Relaxed crystal structures

Pb8Ti7NbO24 (Pm-3m), relaxed in HSE06:
{"group": "Pm-3m", "cell": {"a": 7.878}, "sites": [["Pb", "8g", 0.2454, 0.2454, 0.2454], ["Ti", "1a", 0, 0, 0], ["Ti", "3c", 0, 0.5, 0.5], ["Ti", "3d", 0.5, 0, 0], ["Nb", "1b", 0.5, 0.5, 0.5], ["O", "6e", 0.2491, 0, 0], ["O", "6f", 0.2491, 0.5, 0.5], ["O", "12h", 0.2498, 0.5, 0]]}

Pb8Ti7ReO24 (Pm-3m), relaxed in HSE06:
{"group": "Pm-3m", "cell": {"a": 7.863}, "sites": [["Pb", "8g", 0.2479, 0.2479, 0.2479], ["Ti", "1a", 0, 0, 0], ["Ti", "3c", 0, 0.5, 0.5], ["Ti", "3d", 0.5, 0, 0], ["Re", "1b", 0.5, 0.5, 0.5], ["O", "6e", 0.2491, 0, 0], ["O", "6f", 0.2464, 0.5, 0.5], ["O", "12h", 0.2489, 0.5, 0]]}

Pb8Ti7WO24 (Pm-3m), relaxed in HSE06:
{"group": "Pm-3m", "cell": {"a": 7.869}, "sites": [["Pb", "8g", 0.2451, 0.2451, 0.2451], ["Ti", "1a", 0, 0, 0], ["Ti", "3c", 0, 0.5, 0.5], ["Ti", "3d", 0.5, 0, 0], ["W", "1b", 0.5, 0.5, 0.5], ["O", "6e", 0.2486, 0, 0], ["O", "6f", 0.2528, 0.5, 0.5], ["O", "12h", 0.2494, 0.5, 0]]}

Pb8HfTi7O24 (Pm-3m), relaxed in HSE06:
{"group": "Pm-3m", "cell": {"a": 7.9}, "sites": [["Pb", "8g", 0.2536, 0.2536, 0.2536], ["Hf", "1a", 0, 0, 0], ["Ti", "1b", 0.5, 0.5, 0.5], ["Ti", "3c", 0, 0.5, 0.5], ["Ti", "3d", 0.5, 0, 0], ["O", "6e", 0.2593, 0, 0], ["O", "6f", 0.2513, 0.5, 0.5], ["O", "12h", 0.2518, 0.5, 0]]}
